Relaxed structures from a DFT study of these cases:
- the reaction In(HCOO)2* + F* + HCOOH(g) → In(HCOO)3* + HF(g) at a top In atom (originally bonded to 6 F) on InF3(01-12)
- the reaction In(HCOO)3* → In vacancy + In(HCOO)3(g) at a top In atom (originally bonded to 6 F) on InF3(01-12)
- the reaction In* + 3 F* → In vacancy + InF3(g) at a top In atom (originally bonded to 6 F) on InF3(01-12)
- the reaction In* + 3 F* + 3 HCOOH(g) → In vacancy + In(HCOO)3(g) + 3 HF(g) at a top In atom (originally bonded to 6 F) on InF3(01-12)
- the vacancy left by removing a top In atom (originally bonded to 6 F) and 3 F on InF3(01-12)
- the etch reaction InF3(s) + 3 HCOOH(g) → In(HCOO)3(g) + 3 HF(g) of bulk InF3 (R-3c)
- a top In atom (originally bonded to 6 F) carrying 2 HCOO (the surface has 2 F fewer) on InF3(01-12)
- a top In atom (originally bonded to 6 F) carrying 3 HCOO (the surface has 3 F fewer) on InF3(01-12)

They can include metastable forms and reference structures, such as a clean host or a free molecule. Learned potentials proposed many of the starting structures, and made any amorphous part.

A slab (C3F69H3In24O6), relaxed in r2SCAN+rVV10 with the first 24 atoms held:
105
Lattice="11.4597 0 0 5.7299 10.2496 0 0 0 30" pbc="T T F"
F 4.925 1.24 6.003
F 10.655 1.24 6.003
F 7.801 6.435 6
F 13.531 6.436 6
F 10.554 8.828 6.565
F 16.284 8.828 6.565
F 7.689 9.105 6.56
F 13.419 9.105 6.56
F 5.389 3.709 6.727
F 11.118 3.709 6.727
F 2.524 3.971 6.723
F 8.254 3.971 6.723
In 0.406 0.037 7.272
In 6.136 0.037 7.272
F 1.966 1.437 7.312
F 7.696 1.437 7.312
In 3.796 2.465 7.317
In 9.526 2.465 7.317
In 6.662 5.218 7.319
In 12.392 5.218 7.319
F 4.825 6.239 7.313
F 10.555 6.239 7.314
In 9 7.645 7.278
In 14.73 7.645 7.277
F 4.706 0.962 8.468
F 10.467 1.011 8.489
F 7.56 6.719 8.463
F 13.289 6.721 8.462
F 9.621 8.362 9.137
F 15.365 8.385 9.114
F 12.474 9.536 9.104
F 6.785 9.6 9.135
F 3.698 3.28 9.233
F 9.481 3.396 9.169
F 6.639 4.297 9.176
F 12.337 4.326 9.21
F 8.709 0.89 10.534
F 5.845 6.787 10.488
F 8.806 5.909 10.613
F 14.507 5.905 10.624
F 11.571 6.731 10.564
F 3.033 0.864 10.686
F 5.939 1.765 10.664
F 11.703 1.755 10.701
In 9.825 2.559 11.035
In 6.942 5.12 11.076
In 12.682 5.083 11.142
In 9.8 7.647 11.097
In 15.518 7.652 11.073
In 6.954 10.238 11.126
In 12.649 10.237 11.053
In 4.101 2.57 11.185
F 13.647 8.461 11.425
F 5.085 4.344 11.525
F 8.068 3.472 11.638
F 7.997 8.52 11.611
F 10.869 9.339 11.617
F 16.61 9.349 11.566
F 10.873 4.222 11.692
F 2.296 3.418 11.752
F 7.225 6.083 12.915
F 7.091 0.682 12.993
F 9.986 1.773 12.97
F 4.408 6.87 12.974
F 10.135 6.884 13.013
F 1.413 0.629 13.125
F 4.387 1.872 13.132
F 13.011 5.818 13.075
F 14.828 9.215 13.624
F 6.373 3.637 13.666
F 12.031 3.433 14.089
F 9.215 9.19 14.212
F 3.69 4.216 14.524
F 9.106 4.335 14.507
F 12.125 8.485 14.673
F 6.101 8.798 14.699
In 10.266 2.684 14.785
In 7.211 5.206 14.781
In 15.763 7.788 14.833
In 13.374 10.12 14.817
In 5.059 2.686 14.979
In 13.224 4.933 14.959
In 10.282 7.547 14.959
In 7.596 10.186 15.017
F 8.585 1.617 15.349
F 5.974 0.873 15.536
F 11.376 5.88 15.48
F 5.588 6.315 15.512
F 8.421 6.713 15.507
O 3.116 1.552 15.624
F 14.211 6.653 15.557
O 11.632 1.12 15.805
F 6.54 3.82 16.138
F 14.765 9.179 16.124
F 13.137 3.837 16.618
C 3.291 2.003 16.824
C 11.354 1.686 16.928
O 10.081 8.397 16.909
O 10.577 2.649 16.963
O 8.034 9.373 16.966
O 4.284 2.689 17.069
C 9.074 8.876 17.478
H 2.588 1.726 17.61
H 11.786 1.281 17.846
H 9.102 8.874 18.578

A slab (C3F69H3In24O6), relaxed in r2SCAN+rVV10 with the first 24 atoms held:
105
Lattice="11.4597 0 0 5.7299 10.2496 0 0 0 30" pbc="T T F"
F 4.925 1.24 6.003
F 10.655 1.24 6.003
F 7.801 6.435 6
F 13.531 6.436 6
F 10.554 8.828 6.565
F 16.284 8.828 6.565
F 7.689 9.105 6.56
F 13.419 9.105 6.56
F 5.389 3.709 6.727
F 11.118 3.709 6.727
F 2.524 3.971 6.723
F 8.254 3.971 6.723
In 0.406 0.037 7.272
In 6.136 0.037 7.272
F 1.966 1.437 7.312
F 7.696 1.437 7.312
In 3.796 2.465 7.317
In 9.526 2.465 7.317
In 6.662 5.218 7.319
In 12.392 5.218 7.319
F 4.825 6.239 7.313
F 10.555 6.239 7.314
In 9 7.645 7.278
In 14.73 7.645 7.277
F 4.707 0.963 8.47
F 10.466 0.991 8.483
F 7.547 6.732 8.457
F 13.277 6.73 8.458
F 9.607 8.387 9.131
F 15.372 8.381 9.113
F 6.788 9.589 9.134
F 12.491 9.561 9.11
F 3.71 3.282 9.234
F 9.44 3.307 9.215
F 6.623 4.318 9.19
F 12.374 4.288 9.174
F 5.862 6.805 10.534
F 11.57 6.771 10.495
F 8.744 0.873 10.638
F 8.775 5.942 10.604
F 14.529 5.901 10.565
F 3.013 0.881 10.692
F 5.937 1.766 10.682
F 11.682 1.759 10.746
In 9.819 2.57 11.149
In 6.937 5.124 11.097
In 12.681 5.115 11.067
In 15.509 7.649 11.07
In 9.802 7.657 11.081
In 6.936 10.232 11.111
In 12.655 10.241 11.067
In 4.095 2.575 11.186
F 13.635 8.448 11.413
F 10.817 4.34 11.507
F 5.089 4.337 11.562
F 8.005 8.534 11.632
F 10.868 9.348 11.617
F 16.605 9.333 11.586
F 2.309 3.477 11.743
F 8.046 3.483 11.697
F 4.356 6.782 12.949
F 7.089 0.674 13.015
F 13.005 5.94 12.97
F 7.279 5.991 12.977
F 10.173 6.891 12.997
F 1.38 0.621 13.113
F 4.366 1.878 13.142
F 9.995 1.899 13.121
F 14.814 9.145 13.629
F 6.34 3.608 13.738
F 11.881 3.569 13.723
F 9.251 9.224 14.141
F 6.11 8.597 14.545
F 3.502 4.088 14.585
F 12.15 8.545 14.732
In 13.077 4.917 14.774
In 15.725 7.674 14.81
In 13.442 10.165 14.833
F 9.175 4.254 14.913
In 7.259 5.123 14.856
In 10.292 7.606 14.925
In 7.536 10.028 14.94
In 5.001 2.65 15.013
In 10.511 2.685 15.027
F 8.7 1.607 15.377
F 8.418 6.743 15.44
F 11.391 5.971 15.473
F 5.562 6.213 15.504
F 14.178 6.501 15.541
F 6.017 0.907 15.577
O 3.032 1.43 15.583
O 11.551 0.853 15.743
F 14.806 9.089 16.122
F 12.288 3.573 16.155
F 6.439 3.784 16.206
C 3.083 1.966 16.749
O 10.042 8.414 16.891
O 7.942 9.262 16.917
C 11.127 0.994 16.972
O 4.012 2.731 17.03
O 10.448 1.964 17.276
C 9 8.824 17.447
H 2.304 1.74 17.483
H 11.406 0.213 17.686
H 9.009 8.815 18.547

A slab (C3F69H3In24O6), relaxed in r2SCAN+rVV10 with the first 24 atoms held:
105
Lattice="11.4597 0 0 5.7299 10.2496 0 0 0 30" pbc="T T F"
F 4.925 1.24 6.003
F 10.655 1.24 6.003
F 7.801 6.435 6
F 13.531 6.436 6
F 10.554 8.828 6.565
F 16.284 8.828 6.565
F 7.689 9.105 6.56
F 13.419 9.105 6.56
F 5.389 3.709 6.727
F 11.118 3.709 6.727
F 2.524 3.971 6.723
F 8.254 3.971 6.723
In 0.406 0.037 7.272
In 6.136 0.037 7.272
F 1.966 1.437 7.312
F 7.696 1.437 7.312
In 3.796 2.465 7.317
In 9.526 2.465 7.317
In 6.662 5.218 7.319
In 12.392 5.218 7.319
F 4.825 6.239 7.313
F 10.555 6.239 7.314
In 9 7.645 7.278
In 14.73 7.645 7.277
F 4.737 1.006 8.482
F 10.437 0.973 8.472
F 7.559 6.718 8.462
F 13.287 6.721 8.463
F 9.616 8.366 9.134
F 15.354 8.39 9.119
F 6.753 9.56 9.13
F 12.499 9.595 9.138
F 9.498 3.349 9.2
F 3.697 3.361 9.187
F 6.625 4.301 9.182
F 12.334 4.317 9.193
F 2.987 0.89 10.532
F 5.867 6.792 10.522
F 11.581 6.772 10.538
F 8.739 0.897 10.636
F 8.791 5.919 10.62
F 14.53 5.935 10.609
F 5.947 1.769 10.709
F 11.7 1.76 10.651
In 6.938 -0.001 11.125
In 4.071 2.565 11.081
In 9.855 2.575 11.113
In 6.939 5.1 11.091
In 12.694 5.118 11.09
In 9.798 7.652 11.099
In 15.543 7.676 11.072
In 6.945 10.247 11.097
F 5.082 4.304 11.538
F 8.078 3.464 11.644
F 13.726 8.525 11.572
F 8.007 8.551 11.609
F 10.858 9.357 11.583
F 16.603 9.383 11.607
F 2.293 3.444 11.694
F 10.914 4.254 11.705
F 1.513 0.755 13.04
F 4.222 1.76 13.005
F 7.176 5.947 12.976
F 12.969 5.905 13.004
F 10.08 6.834 12.999
F 4.366 6.947 12.993
F 7.1 0.637 13.09
F 10.164 1.85 13.053
F 6.41 3.46 13.647
F 3.703 4.324 14.184
F 6.497 8.55 14.193
F 9.339 9.235 14.169
F 14.943 9.356 14.184
F 12.2 3.443 14.33
F 12.043 8.475 14.44
F 9.128 4.196 14.474
In 4.834 2.677 14.759
In 7.258 4.989 14.817
In 13.345 5.116 14.87
In 10.289 7.502 14.938
In 4.649 7.805 14.855
In 7.646 10.146 14.861
In 10.367 2.597 14.968
In 13.158 10.16 15.015
F 8.563 1.644 15.401
F 5.621 0.931 15.489
F 11.549 5.939 15.527
F 5.75 6.216 15.538
F 8.503 6.532 15.497
F 14.428 6.746 15.519
O 11.448 0.648 15.619
O 2.899 1.853 15.605
F 6.101 3.717 16.098
C 2.259 2.596 16.451
O 2.428 3.818 16.56
O 16.489 9.013 16.617
C 16.551 10.245 16.553
F 10.815 3.094 16.822
O 8.113 9.536 16.842
F 13.605 9.452 16.786
O 10.071 8.388 16.857
H 1.532 2.095 17.099
H 10.328 0.606 17.318
C 9.124 9.006 17.386
H 9.17 9.109 18.48

A slab (C3F69H3In24O6), relaxed in r2SCAN+rVV10 with the first 24 atoms held:
105
Lattice="11.4597 0 0 5.7299 10.2496 0 0 0 30" pbc="T T F"
F 4.925 1.24 6.003
F 10.655 1.24 6.003
F 7.801 6.435 6
F 13.531 6.436 6
F 10.554 8.828 6.565
F 16.284 8.828 6.565
F 7.689 9.105 6.56
F 13.419 9.105 6.56
F 5.389 3.709 6.727
F 11.118 3.709 6.727
F 2.524 3.971 6.723
F 8.254 3.971 6.723
In 0.406 0.037 7.272
In 6.136 0.037 7.272
F 1.966 1.437 7.312
F 7.696 1.437 7.312
In 3.796 2.465 7.317
In 9.526 2.465 7.317
In 6.662 5.218 7.319
In 12.392 5.218 7.319
F 4.825 6.239 7.313
F 10.555 6.239 7.314
In 9 7.645 7.278
In 14.73 7.645 7.277
F 4.711 0.966 8.472
F 10.475 1.008 8.488
F 13.281 6.718 8.458
F 7.527 6.75 8.453
F 15.343 8.342 9.148
F 9.618 8.396 9.119
F 12.491 9.547 9.115
F 6.795 9.598 9.128
F 3.724 3.304 9.222
F 9.457 3.369 9.181
F 6.622 4.335 9.196
F 12.356 4.299 9.183
F 8.715 0.916 10.53
F 11.597 6.8 10.51
F 8.789 5.95 10.569
F 14.509 5.952 10.623
F 5.872 6.834 10.621
F 3.02 0.899 10.681
F 5.951 1.789 10.656
F 11.702 1.792 10.719
In 1.211 0.004 11.104
In 6.929 0.017 11.059
In 9.823 2.574 11.077
In 6.957 5.133 11.102
In 12.671 5.118 11.078
In 9.807 7.67 11.067
In 15.518 7.674 11.147
In 4.111 2.591 11.171
F 10.818 4.322 11.549
F 16.57 9.415 11.521
F 5.098 4.359 11.562
F 8.01 8.548 11.599
F 13.7 8.563 11.601
F 10.876 9.367 11.598
F 2.327 3.487 11.708
F 8.062 3.479 11.671
F 10.15 6.824 12.947
F 7.207 0.775 12.981
F 9.964 1.847 13.044
F 12.93 5.906 12.999
F 7.343 5.959 12.982
F 1.355 0.644 13.099
F 4.428 1.854 13.105
F 4.216 6.908 13.082
F 12.026 3.442 13.694
F 6.349 3.615 13.731
F 15.157 9.417 13.895
F 9.26 9.193 14.052
F 6.249 8.429 14.2
F 12.114 8.599 14.345
F 3.445 3.996 14.525
In 13.076 4.887 14.797
In 10.353 7.609 14.834
In 13.422 10.171 14.784
In 10.572 2.564 14.882
F 9.202 4.122 14.881
In 7.314 5.098 14.862
In 7.506 9.892 14.866
In 4.995 2.647 14.982
In 4.355 7.746 15.004
F 8.534 6.671 15.441
F 6.036 0.922 15.543
O 2.93 1.387 15.469
F 11.467 6.007 15.479
F 5.653 6.205 15.531
F 8.889 1.495 15.572
F 14.318 6.357 15.563
O 11.508 0.735 15.768
F 12.027 3.513 16.149
F 6.457 3.741 16.192
F 14.235 8.872 16.157
C 3.003 1.89 16.638
C 16.63 10.225 16.638
O 5.315 9.007 16.668
O 10.247 8.442 16.785
O 8.137 9.264 16.841
O 3.952 2.636 16.939
H 10.264 0.491 17.366
H 2.222 1.674 17.374
C 9.228 8.905 17.352
H 9.306 9.021 18.443
